Relaxed structures: P63/mmc Mg(10-11) on Pmmn Ag3Sn(001)

3 cells of Mg(10-11) on 2 of Ag3Sn(001), with [01-1-1] along [110]; the film is strained by +2.0% and +1.1% in the plane and −1.2% along its normal. The learned potential PET-MAD placed the film on the substrate, for up to three pairs of terminations. DFT then relaxed up to 6 Å on each side of the interface, with the rest of the substrate held and the rest of the film rigid, and the same atoms of each slab alone.

The interface (Ag36Mg30Sn12), relaxed in r2SCAN+rVV10:
78
Lattice="4.7635 6.0215 0 -4.7635 6.0215 0 0 0 40.32" pbc="T T F"
Sn -2.381 6.023 7.371
Sn 2.383 6.023 7.371
Ag -2.38 3.011 7.604
Ag -2.38 9.032 7.604
Ag 0.004 1.472 8.246
Ag 0.002 4.548 8.25
Ag 0.004 7.494 8.246
Ag 0.002 10.569 8.25
Ag -2.381 4.544 10
Ag 2.382 4.544 10
Ag -2.381 7.495 9.998
Ag 2.383 7.495 9.998
Ag -0.002 6.021 10.8
Ag 4.762 6.021 10.8
Sn 0 3.009 10.856
Sn 0 9.031 10.856
Ag -2.382 3.011 12.606
Ag 2.382 3.011 12.606
Sn -2.382 6.021 12.581
Sn 2.382 6.021 12.581
Ag 0 1.505 13.452
Ag 0 4.517 13.452
Ag 0 7.526 13.452
Ag 0 10.538 13.452
Ag -2.382 4.516 15.137
Ag 2.382 4.516 15.137
Ag -2.382 7.527 15.137
Ag 2.382 7.527 15.137
Ag 0 0 15.983
Sn 0 3.011 16.008
Ag 0 6.021 15.983
Sn 0 9.032 16.008
Ag 2.38 3.04 17.725
Sn -2.384 5.98 17.78
Sn 2.38 6.077 17.79
Ag -2.385 3.026 17.941
Ag -0.032 1.528 18.621
Ag -0.016 4.522 18.626
Ag 0.026 7.549 18.622
Ag 0.01 10.544 18.626
Ag -2.385 7.503 20.18
Ag 2.377 4.602 20.274
Ag -2.388 4.508 20.605
Ag 2.374 7.509 20.602
Ag -4.719 6.021 21.113
Ag -0.056 6.018 21.115
Sn 0.128 3.033 21.157
Sn -0.14 9.057 21.154
Mg -2.4 7.264 22.925
Mg 2.36 4.601 23.15
Mg -0.889 1.373 23.285
Mg 0.85 7.397 23.29
Mg -0.839 4.588 23.494
Mg 0.796 10.61 23.499
Mg 0.832 2.732 25.426
Mg -0.876 8.753 25.427
Mg 2.361 8.775 25.54
Mg 0.791 5.893 25.892
Mg 3.925 5.894 25.891
Mg -2.405 5.983 25.857
Mg -0.817 4.04 27.893
Mg 2.358 4.04 27.893
Mg 0.77 10.062 27.893
Mg 0.771 1.243 28.291
Mg -0.817 7.264 28.291
Mg 2.358 7.264 28.291
Mg -2.404 5.384 30.263
Mg 0.771 5.384 30.263
Mg 3.947 5.384 30.263
Mg -0.811 2.587 30.698
Mg -2.399 8.608 30.698
Mg 0.777 8.608 30.698
Mg -3.99 6.711 32.69
Mg -0.814 6.711 32.69
Mg 2.362 6.711 32.69
Mg -2.396 3.961 33.047
Mg 0.779 3.961 33.047
Mg -0.808 9.983 33.047

The strained slab of P63/mmc Mg(10-11) alone (Mg30), relaxed in r2SCAN+rVV10:
30
Lattice="4.7635 6.0215 0 -4.7635 6.0215 0 0 0 23.04" pbc="T T F"
Mg -0.823 1.371 6.418
Mg -2.411 7.392 6.418
Mg 0.765 7.392 6.418
Mg -0.823 4.665 6.796
Mg 2.353 4.665 6.796
Mg 0.765 10.686 6.796
Mg 0.765 2.735 8.822
Mg -0.823 8.757 8.822
Mg 2.353 8.757 8.822
Mg -2.411 5.982 9.296
Mg 0.765 5.982 9.296
Mg 3.94 5.982 9.296
Mg -0.823 4.087 11.322
Mg 2.352 4.087 11.322
Mg 0.764 10.108 11.322
Mg 0.764 1.289 11.719
Mg -0.823 7.311 11.719
Mg 2.352 7.311 11.719
Mg -2.411 5.431 13.691
Mg 0.765 5.431 13.691
Mg 3.941 5.431 13.691
Mg -0.817 2.633 14.126
Mg -2.405 8.655 14.126
Mg 0.77 8.655 14.126
Mg -3.996 6.758 16.118
Mg -0.82 6.758 16.118
Mg 2.356 6.758 16.118
Mg -2.402 4.008 16.475
Mg 0.773 4.008 16.475
Mg -0.815 10.029 16.475
